Relaxed structures from a DFT study of the reaction O-H* + Si2H6 → O-SiH3* + SiH4 (first ligand exchange) on hydroxylated α-Al2O3(0001), with 15.3 bridging OH per nm²

They can include metastable forms and reference structures, such as a clean host or a free molecule. Learned potentials proposed many of the starting structures, and made any amorphous part.

A slab (Al49H27O84Si2), relaxed in r2SCAN+rVV10 with the first 35 atoms held:
162
Lattice="12.5758 0 0 -6.2879 10.891 0 0 0 25" pbc="T T F"
Al 0.001 0 6
Al 8.085 1.556 6
Al 3.594 3.112 6
Al -0.897 4.668 6
Al 7.187 6.224 6
Al 2.696 7.78 6
Al -1.796 9.335 6
O 11.002 0.59 6.137
O 1.299 1.069 6.137
O 3.871 1.453 6.137
O 6.511 2.146 6.137
O 9.383 2.625 6.137
O -0.621 3.009 6.137
O 2.019 3.702 6.137
O 4.892 4.181 6.137
O 7.464 4.565 6.137
O -2.472 5.258 6.137
O 0.401 5.737 6.137
O 2.972 6.121 6.137
O 5.612 6.814 6.137
O -4.091 7.293 6.137
O -1.519 7.677 6.137
O 1.121 8.369 6.137
O 3.994 8.848 6.137
O 6.565 9.233 6.137
O -3.37 9.925 6.137
O -0.498 10.404 6.137
O 2.074 10.789 6.137
Al 5.391 1.038 7.002
Al 0.899 2.594 7.002
Al 8.984 4.149 7.002
Al 4.492 5.705 7.002
Al 0.001 7.261 7.002
Al -4.491 8.817 7.002
Al 3.594 10.373 7.002
Al 2.695 0.519 7.281
Al 10.78 2.075 7.281
Al 6.289 3.631 7.28
Al 1.797 5.187 7.281
Al -2.694 6.743 7.28
Al 5.39 8.299 7.281
Al 0.899 9.854 7.28
O 4.275 0.065 8.28
O 6.789 0.559 8.277
O 9.598 0.933 8.278
O -0.216 1.621 8.28
O 2.297 2.116 8.279
O 5.107 2.489 8.279
O 7.869 3.177 8.28
O 10.382 3.671 8.277
O 0.616 4.045 8.279
O 3.376 4.733 8.281
O 5.89 5.226 8.278
O 8.699 5.601 8.278
O -1.114 6.289 8.279
O 1.399 6.782 8.278
O 4.207 7.156 8.279
O 6.97 7.845 8.28
O -3.092 8.338 8.278
O -0.283 8.712 8.278
O 2.479 9.401 8.28
O 4.992 9.894 8.278
O -4.775 10.268 8.278
Al -0.897 4.667 9.149
Al 8.086 1.554 9.15
Al 3.595 3.11 9.151
Al 7.187 6.222 9.151
Al 2.695 7.778 9.151
Al -1.795 9.334 9.15
Al -6.287 10.89 9.151
Al 5.388 1.038 9.611
Al 0.896 2.595 9.612
Al 8.98 4.15 9.61
Al 4.488 5.706 9.611
Al -0.002 7.262 9.611
Al -4.494 8.817 9.611
Al 3.591 10.373 9.611
O 8.36 0.12 10.463
O 11.186 0.478 10.468
O 1.112 0.965 10.465
O 3.869 1.677 10.461
O 6.695 2.033 10.465
O 9.197 2.52 10.465
O -0.623 3.232 10.462
O 2.203 3.591 10.475
O 4.703 4.077 10.468
O 7.462 4.788 10.461
O -2.289 5.146 10.466
O 0.213 5.632 10.463
O 2.97 6.341 10.467
O 5.796 6.701 10.467
O 8.298 7.188 10.466
O -1.521 7.9 10.463
O 1.305 8.257 10.466
O 3.807 8.743 10.465
O 6.564 9.456 10.463
O -3.187 9.813 10.467
O -0.684 10.299 10.465
Al 2.696 0.517 11.384
Al 10.781 2.073 11.387
Al 6.29 3.628 11.384
Al 1.793 5.185 11.391
Al -2.694 6.741 11.385
Al 5.391 8.297 11.386
Al 0.9 9.852 11.387
Al 12.554 0.02 11.723
Al 8.063 1.576 11.722
Al 3.574 3.13 11.723
Al -0.923 4.687 11.717
Al 7.164 6.243 11.722
Al 2.673 7.799 11.721
Al -1.819 9.355 11.722
O 6.938 0.443 12.609
H 4.822 0.601 12.647
O 9.604 1.099 12.567
O -0.423 1.541 12.629
O 2.45 1.996 12.607
O 5.115 2.651 12.562
O 7.661 3.096 12.627
O -2.046 3.555 12.608
H 8.415 3.711 12.65
O 0.616 4.216 12.57
O 6.04 5.109 12.604
H 3.926 5.272 12.645
O 8.706 5.766 12.565
O -1.321 6.208 12.626
O 1.546 6.668 12.605
H -0.569 6.825 12.646
O 4.215 7.322 12.564
O 6.763 7.764 12.628
O -2.943 8.222 12.609
O -0.278 8.879 12.568
O 2.272 9.319 12.628
O 5.142 9.777 12.609
O -4.768 10.435 12.567
O -2.219 10.877 12.627
H 0.329 2.157 12.656
O 3.177 4.65 12.651
H 7.516 8.378 12.651
H 3.024 9.935 12.65
H 7.332 0.161 13.438
H 2.851 1.703 13.429
H -1.648 3.271 13.435
H 6.429 4.818 13.432
H 1.914 6.398 13.449
H -2.549 7.937 13.436
H 5.536 9.491 13.436
H 9.772 1.358 13.472
H 5.29 2.9 13.469
H 0.745 4.516 13.47
H 8.877 6.019 13.471
H 4.382 7.577 13.471
H -0.113 9.143 13.472
H -4.602 10.696 13.472
H 2 2.933 15.171
H 1.37 5.259 15.24
H 4.676 6.157 15.181
H 5.337 3.837 15.263
Si 2.221 4.216 15.877
Si 4.469 4.871 15.888
H 1.739 4.069 17.276
H 4.934 5.032 17.291

A slab (Al49H27O84Si2), relaxed in r2SCAN+rVV10 with the first 35 atoms held:
162
Lattice="12.5758 0 0 -6.2879 10.891 0 0 0 25" pbc="T T F"
Al 0.001 0 6
Al 8.085 1.556 6
Al 3.594 3.112 6
Al -0.897 4.668 6
Al 7.187 6.224 6
Al 2.696 7.78 6
Al -1.796 9.335 6
O 11.002 0.59 6.137
O 1.299 1.069 6.137
O 3.871 1.453 6.137
O 6.511 2.146 6.137
O 9.383 2.625 6.137
O -0.621 3.009 6.137
O 2.019 3.702 6.137
O 4.892 4.181 6.137
O 7.464 4.565 6.137
O -2.472 5.258 6.137
O 0.401 5.737 6.137
O 2.972 6.121 6.137
O 5.612 6.814 6.137
O -4.091 7.293 6.137
O -1.519 7.677 6.137
O 1.121 8.369 6.137
O 3.994 8.848 6.137
O 6.565 9.233 6.137
O -3.37 9.925 6.137
O -0.498 10.404 6.137
O 2.074 10.789 6.137
Al 5.391 1.038 7.002
Al 0.899 2.594 7.002
Al 8.984 4.149 7.002
Al 4.492 5.705 7.002
Al 0.001 7.261 7.002
Al -4.491 8.817 7.002
Al 3.594 10.373 7.002
Al 2.695 0.519 7.281
Al 10.78 2.075 7.281
Al 6.289 3.631 7.28
Al 1.797 5.187 7.281
Al -2.694 6.743 7.281
Al 5.39 8.299 7.281
Al 0.899 9.854 7.28
O 4.275 0.065 8.28
O 6.789 0.559 8.277
O 9.598 0.933 8.279
O -0.216 1.621 8.28
O 2.297 2.116 8.279
O 5.106 2.489 8.279
O 7.869 3.177 8.28
O 10.382 3.671 8.278
O 0.616 4.044 8.279
O 3.377 4.733 8.281
O 5.89 5.227 8.278
O 8.699 5.601 8.278
O -1.114 6.289 8.28
O 1.399 6.782 8.278
O 4.208 7.156 8.279
O 6.97 7.845 8.28
O -3.093 8.338 8.278
O -0.283 8.712 8.278
O 2.479 9.401 8.279
O 4.992 9.894 8.278
O -4.775 10.268 8.278
Al 8.086 1.554 9.15
Al 2.695 7.778 9.15
Al 0.001 -0.001 9.151
Al 3.595 3.111 9.151
Al -0.896 4.666 9.15
Al 7.187 6.222 9.151
Al -1.795 9.334 9.15
Al 5.387 1.038 9.61
Al 0.897 2.595 9.612
Al 8.981 4.15 9.61
Al 4.489 5.706 9.611
Al -0.002 7.261 9.611
Al -4.494 8.817 9.611
Al 3.591 10.373 9.611
O 8.361 0.12 10.463
O 11.186 0.477 10.468
O 1.112 0.965 10.465
O 3.867 1.677 10.46
O 6.697 2.033 10.463
O 9.197 2.52 10.466
O -0.623 3.232 10.463
O 2.204 3.592 10.473
O 4.703 4.077 10.468
O 7.462 4.788 10.462
O -2.289 5.145 10.467
O 0.213 5.631 10.464
O 2.97 6.341 10.466
O 5.796 6.701 10.467
O 8.298 7.188 10.466
O -1.521 7.9 10.463
O 1.305 8.259 10.464
O 3.807 8.743 10.465
O 6.564 9.456 10.463
O -3.187 9.813 10.467
O -0.685 10.3 10.465
Al 2.695 0.518 11.384
Al 10.781 2.073 11.386
Al 6.29 3.628 11.382
Al 1.795 5.185 11.391
Al -2.694 6.741 11.385
Al 5.391 8.296 11.386
Al 0.9 9.852 11.386
Al 12.554 0.02 11.722
Al 8.064 1.576 11.721
Al 3.574 3.13 11.724
Al -0.921 4.687 11.721
Al 7.163 6.242 11.723
Al 2.674 7.8 11.719
Al -1.819 9.356 11.722
O 6.94 0.443 12.61
H 4.819 0.602 12.646
O 9.604 1.099 12.567
O -0.423 1.541 12.628
O 2.446 1.999 12.606
H 0.331 2.156 12.65
O 5.119 2.646 12.551
O 7.66 3.096 12.627
O -2.044 3.554 12.61
O 0.62 4.212 12.566
O 6.037 5.109 12.606
O 8.706 5.766 12.566
O -1.321 6.209 12.627
O 1.538 6.671 12.593
H -0.568 6.823 12.645
O 4.214 7.322 12.566
O 6.763 7.764 12.629
O -2.943 8.222 12.609
H 7.517 8.377 12.65
O -0.278 8.88 12.568
O 2.272 9.318 12.628
O 5.142 9.777 12.61
O -4.769 10.435 12.567
O -2.221 10.877 12.627
H 8.413 3.712 12.651
O 3.174 4.647 12.654
H 3.926 5.266 12.66
H 3.025 9.934 12.65
H 7.34 0.156 13.435
H 2.84 1.713 13.434
H -1.645 3.269 13.435
H 6.421 4.819 13.436
H 1.892 6.421 13.449
H -2.546 7.936 13.435
H 5.541 9.489 13.434
H 9.772 1.36 13.472
H 5.32 2.864 13.461
H 0.779 4.475 13.473
H 8.877 6.022 13.472
H 4.376 7.584 13.471
H -0.114 9.146 13.472
H -4.599 10.695 13.472
H 3.165 6.458 15.191
H 3.494 2.284 15.335
H 5.346 3.823 15.264
H 1.299 4.938 15.317
Si 2.601 5.303 15.933
Si 4.08 3.491 15.969
H 2.315 5.751 17.321
H 4.429 3.142 17.371

A slab (Al49H27O84Si2), relaxed in r2SCAN+rVV10 with the first 35 atoms held:
162
Lattice="12.5758 0 0 -6.2879 10.891 0 0 0 25" pbc="T T F"
Al 0.001 0 6
Al 8.085 1.556 6
Al 3.594 3.112 6
Al -0.897 4.668 6
Al 7.187 6.224 6
Al 2.696 7.78 6
Al -1.796 9.335 6
O 11.002 0.59 6.137
O 1.299 1.069 6.137
O 3.871 1.453 6.137
O 6.511 2.146 6.137
O 9.383 2.625 6.137
O -0.621 3.009 6.137
O 2.019 3.702 6.137
O 4.892 4.181 6.137
O 7.464 4.565 6.137
O -2.472 5.258 6.137
O 0.401 5.737 6.137
O 2.972 6.121 6.137
O 5.612 6.814 6.137
O -4.091 7.293 6.137
O -1.519 7.677 6.137
O 1.121 8.369 6.137
O 3.994 8.848 6.137
O 6.565 9.233 6.137
O -3.37 9.925 6.137
O -0.498 10.404 6.137
O 2.074 10.789 6.137
Al 5.391 1.038 7.002
Al 0.899 2.594 7.002
Al 8.984 4.149 7.002
Al 4.492 5.705 7.002
Al 0.001 7.261 7.002
Al -4.491 8.817 7.002
Al 3.594 10.373 7.002
Al 2.695 0.519 7.28
Al 10.78 2.075 7.281
Al 6.289 3.631 7.281
Al 1.797 5.187 7.281
Al -2.694 6.743 7.281
Al 5.39 8.298 7.281
Al 0.899 9.854 7.281
O 4.275 0.066 8.279
O 6.789 0.559 8.278
O 9.597 0.932 8.279
O -0.217 1.621 8.28
O 2.297 2.115 8.278
O 5.106 2.489 8.278
O 7.869 3.177 8.28
O 10.382 3.671 8.278
O 0.615 4.045 8.279
O 3.377 4.733 8.28
O 5.891 5.227 8.277
O 8.699 5.6 8.278
O -1.114 6.289 8.28
O 1.399 6.783 8.279
O 4.208 7.157 8.279
O 6.97 7.844 8.28
O -3.092 8.338 8.277
O -0.283 8.712 8.279
O 2.478 9.399 8.281
O 4.991 9.894 8.279
O -4.775 10.268 8.278
Al 8.085 1.554 9.15
Al -1.796 9.334 9.149
Al 3.594 3.11 9.15
Al -0.897 4.666 9.151
Al 7.188 6.222 9.15
Al 2.696 7.778 9.152
Al -6.287 10.89 9.15
Al 5.387 1.039 9.611
Al 0.895 2.594 9.611
Al 8.98 4.149 9.611
Al 4.489 5.706 9.611
Al -0.002 7.262 9.613
Al -4.494 8.817 9.611
Al 3.59 10.373 9.612
O 8.359 0.118 10.467
O 11.185 0.477 10.467
O 1.112 0.964 10.465
O 3.868 1.677 10.463
O 6.695 2.035 10.465
O 9.196 2.519 10.465
O -0.623 3.232 10.463
O 2.203 3.59 10.467
O 4.705 4.076 10.466
O 7.462 4.788 10.463
O -2.289 5.145 10.468
O 0.213 5.632 10.466
O 2.97 6.345 10.462
O 5.797 6.7 10.466
O 8.298 7.187 10.466
O -1.522 7.9 10.462
O 1.304 8.259 10.476
O 3.804 8.745 10.469
O 6.563 9.455 10.461
O -3.188 9.813 10.466
O -0.686 10.3 10.463
Al 2.695 0.517 11.387
Al 10.781 2.072 11.386
Al 6.289 3.629 11.386
Al 1.798 5.185 11.384
Al -2.694 6.74 11.387
Al 5.392 8.295 11.385
Al 0.894 9.854 11.39
Al 12.554 0.019 11.721
Al 8.062 1.576 11.72
Al 3.571 3.132 11.721
Al -0.921 4.687 11.723
Al 7.164 6.242 11.721
Al 2.675 7.8 11.725
Al -1.822 9.354 11.717
O 6.931 0.447 12.599
H 4.82 0.6 12.645
O 9.602 1.098 12.568
O -0.423 1.54 12.627
O 2.446 2 12.609
H 0.331 2.155 12.648
O 5.112 2.655 12.567
O 7.661 3.096 12.627
O -2.044 3.552 12.611
H 8.414 3.711 12.65
O 0.622 4.211 12.566
O 3.17 4.653 12.627
O 6.04 5.11 12.611
H 3.923 5.268 12.647
O 8.706 5.765 12.567
O -1.322 6.208 12.628
O 1.552 6.665 12.61
O 4.218 7.319 12.562
O 6.763 7.763 12.628
O -2.945 8.222 12.609
O -0.282 8.885 12.57
O 5.141 9.776 12.603
H 3.025 9.945 12.649
O -4.768 10.433 12.566
O -2.221 10.876 12.626
H -0.569 6.823 12.655
H 7.515 8.379 12.65
O 2.277 9.32 12.652
H 7.289 0.182 13.449
H 2.84 1.715 13.437
H -1.648 3.264 13.437
H 6.442 4.821 13.433
H 1.951 6.371 13.432
H -2.546 7.939 13.435
H 5.527 9.488 13.433
H 9.761 1.367 13.472
H 5.28 2.915 13.471
H 0.791 4.462 13.474
H 8.872 6.025 13.473
H 4.398 7.565 13.47
H -0.151 9.175 13.472
H -4.6 10.687 13.473
H 1.039 7.797 15.104
H 3.965 10.742 15.134
H 4.443 8.389 15.316
H 0.594 10.159 15.27
Si 1.358 9.027 15.863
Si 3.648 9.508 15.89
H 0.867 8.864 17.257
H 4.105 9.69 17.292

A slab (Al49H27O84Si2), relaxed in r2SCAN+rVV10 with the first 35 atoms held:
162
Lattice="12.5758 0 0 -6.2879 10.891 0 0 0 25" pbc="T T F"
Al 0.001 0 6
Al 8.085 1.556 6
Al 3.594 3.112 6
Al -0.897 4.668 6
Al 7.187 6.224 6
Al 2.696 7.78 6
Al -1.796 9.335 6
O 11.002 0.59 6.137
O 1.299 1.069 6.137
O 3.871 1.453 6.137
O 6.511 2.146 6.137
O 9.383 2.625 6.137
O -0.621 3.009 6.137
O 2.019 3.702 6.137
O 4.892 4.181 6.137
O 7.464 4.565 6.137
O -2.472 5.258 6.137
O 0.401 5.737 6.137
O 2.972 6.121 6.137
O 5.612 6.814 6.137
O -4.091 7.293 6.137
O -1.519 7.677 6.137
O 1.121 8.369 6.137
O 3.994 8.848 6.137
O 6.565 9.233 6.137
O -3.37 9.925 6.137
O -0.498 10.404 6.137
O 2.074 10.788 6.137
Al 5.39 1.038 7.002
Al 0.899 2.594 7.002
Al 8.984 4.149 7.002
Al 4.492 5.705 7.002
Al 0.001 7.261 7.002
Al -4.49 8.817 7.002
Al 3.594 10.373 7.002
Al 2.695 0.519 7.281
Al 10.78 2.075 7.281
Al 6.289 3.631 7.28
Al 1.797 5.187 7.281
Al -2.694 6.742 7.281
Al 5.391 8.298 7.281
Al 0.899 9.854 7.281
O 4.275 0.066 8.28
O 6.789 0.559 8.278
O 9.597 0.932 8.279
O -0.216 1.621 8.28
O 2.297 2.115 8.278
O 5.106 2.489 8.278
O 7.868 3.177 8.28
O 10.382 3.671 8.278
O 0.615 4.045 8.279
O 3.377 4.733 8.28
O 5.89 5.227 8.278
O 8.7 5.6 8.279
O -1.114 6.289 8.28
O 1.399 6.783 8.28
O 4.208 7.157 8.279
O 6.971 7.845 8.28
O -3.092 8.339 8.278
O -0.282 8.712 8.28
O 2.478 9.4 8.282
O 4.991 9.894 8.278
O -4.775 10.268 8.278
Al -1.795 9.334 9.15
Al 8.085 1.555 9.151
Al 3.595 3.111 9.15
Al -0.897 4.667 9.151
Al 7.188 6.222 9.151
Al 2.697 7.778 9.152
Al -6.287 10.889 9.15
Al 5.387 1.038 9.611
Al 0.896 2.594 9.611
Al 8.981 4.15 9.611
Al 4.49 5.706 9.61
Al -0.002 7.262 9.613
Al -4.493 8.817 9.611
Al 3.59 10.374 9.612
O 8.359 0.117 10.467
O 11.186 0.478 10.467
O 1.112 0.964 10.466
O 3.869 1.677 10.463
O 6.694 2.034 10.467
O 9.196 2.519 10.465
O -0.623 3.233 10.463
O 2.203 3.589 10.467
O 4.705 4.076 10.465
O 7.462 4.788 10.463
O -2.288 5.145 10.468
O 0.214 5.632 10.465
O 2.97 6.345 10.461
O 5.797 6.701 10.466
O 8.299 7.188 10.466
O -1.521 7.9 10.463
O 1.305 8.259 10.475
O 3.804 8.745 10.469
O 6.564 9.456 10.461
O -3.188 9.813 10.467
O -0.685 10.3 10.464
Al 2.695 0.518 11.387
Al 10.781 2.073 11.386
Al 6.289 3.629 11.386
Al 1.798 5.185 11.384
Al -2.693 6.741 11.387
Al 5.392 8.296 11.385
Al 0.895 9.853 11.392
Al 12.554 0.02 11.721
Al 8.063 1.576 11.721
Al 3.571 3.132 11.721
Al -0.92 4.688 11.723
Al 7.165 6.243 11.722
Al 2.676 7.798 11.724
Al -1.822 9.355 11.719
O 6.934 0.445 12.604
H 4.821 0.601 12.647
O 9.604 1.098 12.564
O -0.424 1.54 12.628
O 2.447 1.999 12.61
O 5.111 2.657 12.568
O 7.662 3.096 12.628
O -2.045 3.554 12.609
O 0.621 4.211 12.567
O 3.17 4.654 12.627
O 6.041 5.11 12.61
H 3.923 5.269 12.646
O 8.706 5.766 12.568
O -1.321 6.209 12.629
O 1.551 6.664 12.607
O 4.217 7.318 12.563
O 6.763 7.764 12.627
O -2.944 8.222 12.609
O -0.282 8.883 12.57
O 5.142 9.776 12.604
H 3.027 9.941 12.645
O -4.769 10.434 12.567
O -2.22 10.876 12.627
H 0.329 2.155 12.651
H 8.415 3.711 12.65
H -0.569 6.825 12.656
H 7.516 8.379 12.651
O 2.278 9.318 12.65
H 2.845 1.712 13.435
H -1.65 3.267 13.436
H 6.439 4.825 13.435
H 1.95 6.371 13.429
H -2.546 7.939 13.436
H 5.532 9.485 13.432
H 7.299 0.178 13.451
H 9.77 1.355 13.471
H 5.274 2.926 13.472
H 0.788 4.471 13.473
H 8.873 6.026 13.473
H 4.396 7.564 13.471
H -0.151 9.18 13.472
H -4.604 10.694 13.473
H 1.145 7.638 15.15
H 3.842 10.829 15.153
H 4.491 8.512 15.296
H 0.518 9.965 15.253
Si 1.371 8.912 15.871
Si 3.62 9.563 15.889
H 0.893 8.747 17.269
H 4.071 9.755 17.292

A slab (Al49H23O84Si), relaxed in r2SCAN+rVV10 with the first 35 atoms held:
157
Lattice="12.5758 0 0 -6.2879 10.891 0 0 0 25" pbc="T T F"
Al 0.001 0 6
Al 8.085 1.556 6
Al 3.594 3.112 6
Al -0.897 4.668 6
Al 7.187 6.224 6
Al 2.696 7.78 6
Al -1.796 9.335 6
O 11.002 0.59 6.137
O 1.299 1.069 6.137
O 3.871 1.453 6.137
O 6.511 2.146 6.137
O 9.383 2.625 6.137
O -0.621 3.009 6.137
O 2.019 3.702 6.137
O 4.892 4.181 6.137
O 7.464 4.565 6.137
O -2.472 5.258 6.137
O 0.401 5.737 6.137
O 2.972 6.121 6.137
O 5.612 6.814 6.137
O -4.091 7.293 6.137
O -1.519 7.677 6.137
O 1.121 8.369 6.137
O 3.994 8.848 6.137
O 6.565 9.233 6.137
O -3.37 9.925 6.137
O -0.498 10.404 6.137
O 2.074 10.789 6.137
Al 5.391 1.038 7.002
Al 0.899 2.594 7.002
Al 8.984 4.149 7.002
Al 4.492 5.705 7.002
Al 0.001 7.261 7.002
Al -4.491 8.817 7.002
Al 3.594 10.373 7.002
Al 2.696 0.519 7.28
Al 10.78 2.075 7.281
Al 6.289 3.631 7.28
Al 1.798 5.187 7.281
Al -2.694 6.742 7.281
Al 5.391 8.299 7.281
Al 0.899 9.855 7.28
O 4.276 0.065 8.279
O 6.79 0.559 8.278
O 9.598 0.933 8.279
O -0.215 1.622 8.279
O 2.298 2.115 8.276
O 5.107 2.488 8.278
O 7.869 3.177 8.28
O 10.381 3.671 8.277
O 0.616 4.047 8.279
O 3.376 4.735 8.283
O 5.89 5.227 8.276
O 8.699 5.6 8.278
O -1.112 6.288 8.282
O 1.4 6.783 8.279
O 4.205 7.154 8.283
O 6.97 7.845 8.278
O -3.092 8.338 8.277
O -0.282 8.711 8.278
O 2.478 9.402 8.279
O 4.992 9.895 8.277
O -4.774 10.268 8.277
Al 7.186 6.222 9.15
Al 2.694 7.782 9.148
Al -1.794 9.333 9.148
Al 0.002 0.001 9.151
Al 8.086 1.555 9.152
Al 3.595 3.11 9.15
Al -0.897 4.665 9.151
Al 5.389 1.037 9.611
Al 0.898 2.596 9.612
Al 8.981 4.15 9.611
Al 4.487 5.705 9.614
Al 0 7.26 9.612
Al -4.494 8.819 9.609
Al 3.593 10.375 9.611
O 8.362 0.119 10.465
O 11.187 0.48 10.466
O 1.113 0.966 10.465
O 3.871 1.675 10.462
O 6.696 2.031 10.468
O 9.198 2.52 10.466
O -0.624 3.235 10.458
O 2.208 3.588 10.465
O 4.709 4.075 10.464
O 7.463 4.788 10.462
O -2.286 5.147 10.465
O 0.222 5.639 10.48
O 2.958 6.342 10.48
O 5.799 6.701 10.461
O 8.297 7.188 10.462
O -1.522 7.899 10.461
O 1.307 8.258 10.47
O 3.808 8.742 10.459
O 6.565 9.458 10.46
O -3.187 9.814 10.464
O -0.683 10.298 10.464
Al 2.695 0.518 11.387
Al 10.782 2.077 11.387
Al 6.292 3.628 11.387
Al 1.804 5.174 11.406
Al -2.703 6.74 11.381
Al 5.399 8.3 11.384
Al 0.901 9.851 11.386
Al 12.554 0.022 11.723
Al 8.065 1.574 11.724
Al 3.578 3.127 11.719
Al -0.917 4.694 11.722
Al 7.161 6.243 11.721
Al 2.689 7.795 11.712
Al -1.822 9.357 11.715
O 0.627 4.216 12.55
O 4.237 7.323 12.535
O 6.942 0.435 12.609
H 4.821 0.601 12.649
O 9.607 1.103 12.569
O -0.421 1.546 12.625
O 2.447 2.001 12.607
H 0.336 2.156 12.64
O 5.117 2.651 12.566
O 7.663 3.095 12.627
O -2.04 3.563 12.61
O 3.175 4.644 12.623
O 6.039 5.11 12.608
O 8.704 5.766 12.564
O -1.324 6.221 12.622
H -0.619 6.887 12.595
O 6.769 7.767 12.623
O -2.948 8.225 12.602
H 7.526 8.378 12.646
O -0.281 8.873 12.561
O 2.274 9.305 12.633
O 5.138 9.781 12.603
O -4.768 10.437 12.565
O -2.218 10.875 12.626
H 8.416 3.71 12.65
H 3.92 5.268 12.653
O 1.593 6.687 12.693
H 3.03 9.917 12.669
H 7.325 0.157 13.444
H 2.832 1.721 13.44
H -1.65 3.28 13.441
H 6.429 4.83 13.439
H -2.568 7.948 13.439
H 5.51 9.489 13.438
H 9.774 1.358 13.475
H 5.28 2.91 13.473
H 0.822 4.381 13.474
H 8.872 6.022 13.471
H 4.398 7.493 13.462
H -0.137 9.131 13.471
H -4.6 10.685 13.473
Si 1.59 6.713 14.318
H 1.175 5.399 14.887
H 2.917 7.027 14.91
H 0.626 7.707 14.859

A slab (Al49H23O84Si), relaxed in r2SCAN+rVV10 with the first 35 atoms held:
157
Lattice="12.5758 0 0 -6.2879 10.891 0 0 0 25" pbc="T T F"
Al 0.001 0 6
Al 8.085 1.556 6
Al 3.594 3.112 6
Al -0.897 4.668 6
Al 7.187 6.224 6
Al 2.696 7.78 6
Al -1.796 9.335 6
O 11.002 0.59 6.137
O 1.299 1.069 6.137
O 3.871 1.453 6.137
O 6.511 2.146 6.137
O 9.383 2.625 6.137
O -0.621 3.009 6.137
O 2.019 3.702 6.137
O 4.892 4.181 6.137
O 7.464 4.565 6.137
O -2.472 5.258 6.137
O 0.401 5.737 6.137
O 2.972 6.121 6.137
O 5.612 6.814 6.137
O -4.091 7.293 6.137
O -1.519 7.677 6.137
O 1.121 8.369 6.137
O 3.994 8.848 6.137
O 6.565 9.233 6.137
O -3.37 9.925 6.137
O -0.498 10.404 6.137
O 2.074 10.789 6.137
Al 5.391 1.038 7.002
Al 0.899 2.594 7.002
Al 8.984 4.149 7.002
Al 4.492 5.705 7.002
Al 0.001 7.261 7.002
Al -4.491 8.817 7.002
Al 3.594 10.373 7.002
Al 2.695 0.519 7.28
Al 10.78 2.075 7.281
Al 6.289 3.63 7.28
Al 1.797 5.187 7.281
Al -2.693 6.742 7.281
Al 5.389 8.3 7.281
Al 0.9 9.855 7.28
O 4.278 0.063 8.279
O 6.789 0.56 8.278
O 9.597 0.935 8.278
O -0.214 1.622 8.279
O 2.298 2.114 8.275
O 5.106 2.489 8.279
O 7.866 3.179 8.283
O 10.38 3.672 8.277
O 0.616 4.046 8.279
O 3.377 4.734 8.283
O 5.889 5.226 8.279
O 8.697 5.6 8.279
O -1.111 6.287 8.282
O 1.403 6.781 8.281
O 4.204 7.153 8.285
O 6.969 7.846 8.278
O -3.091 8.337 8.275
O -0.279 8.71 8.278
O 2.477 9.403 8.278
O 4.992 9.896 8.276
O -4.773 10.269 8.276
Al 3.593 3.11 9.146
Al 7.183 6.225 9.146
Al -1.791 9.329 9.148
Al 0.002 0 9.153
Al 8.087 1.555 9.153
Al -0.897 4.664 9.15
Al 2.694 7.786 9.155
Al 5.391 1.031 9.609
Al 0.894 2.593 9.611
Al 8.978 4.152 9.611
Al 4.486 5.708 9.613
Al 0.007 7.258 9.614
Al -4.492 8.821 9.606
Al 3.593 10.379 9.614
O 8.362 0.125 10.464
O 11.188 0.488 10.463
O 1.116 0.965 10.466
O 3.869 1.665 10.46
O 6.692 2.034 10.467
O 9.191 2.526 10.469
O -0.626 3.236 10.457
O 2.205 3.581 10.465
O 4.701 4.075 10.469
O 7.454 4.793 10.471
O -2.288 5.147 10.465
O 0.225 5.635 10.48
O 2.967 6.328 10.492
O 5.795 6.707 10.467
O 8.304 7.187 10.453
O -1.517 7.895 10.459
O 1.315 8.247 10.471
O 3.806 8.743 10.456
O 6.569 9.466 10.453
O -3.18 9.807 10.462
O -0.676 10.293 10.464
Al 2.697 0.499 11.387
Al 10.778 2.08 11.389
Al 6.281 3.631 11.375
Al 1.806 5.168 11.41
Al -2.696 6.739 11.38
Al 5.401 8.332 11.388
Al 0.916 9.845 11.385
Al -0.016 0.035 11.732
Al 8.056 1.584 11.729
Al 3.562 3.088 11.711
Al -0.915 4.692 11.72
Al 7.173 6.264 11.707
Al 2.714 7.779 11.729
Al -1.809 9.349 11.716
O 6.941 0.437 12.612
H 4.836 0.582 12.644
O 9.598 1.121 12.571
O -0.421 1.559 12.625
O 2.441 1.972 12.605
H 0.327 2.179 12.642
O 5.117 2.661 12.555
O 7.639 3.121 12.623
O -2.046 3.57 12.606
H 8.396 3.732 12.649
O 0.626 4.21 12.551
O 3.16 4.589 12.644
O 5.988 5.169 12.62
O 8.695 5.765 12.567
O -1.321 6.217 12.621
H -0.615 6.884 12.599
O 4.26 7.458 12.606
O 6.786 7.784 12.601
O -2.939 8.22 12.6
H 7.534 8.403 12.637
O -0.268 8.862 12.558
O 2.278 9.305 12.617
O 5.125 9.817 12.573
O -4.764 10.424 12.559
O -2.21 10.865 12.625
H 3.983 5.091 12.665
O 1.624 6.667 12.702
H 3.047 9.9 12.663
H 4.672 6.658 12.938
H 7.332 0.149 13.441
H 2.816 1.699 13.445
H -1.667 3.29 13.443
H -2.564 7.945 13.44
H 5.353 9.453 13.431
H 9.779 1.347 13.482
H 5.299 2.847 13.475
H 0.795 4.406 13.477
H 6.375 4.875 13.45
H 8.86 6.036 13.47
H -0.107 9.097 13.472
H -4.599 10.649 13.474
Si 1.641 6.682 14.332
H 1.057 5.418 14.872
H 2.99 6.824 14.925
H 0.783 7.771 14.872
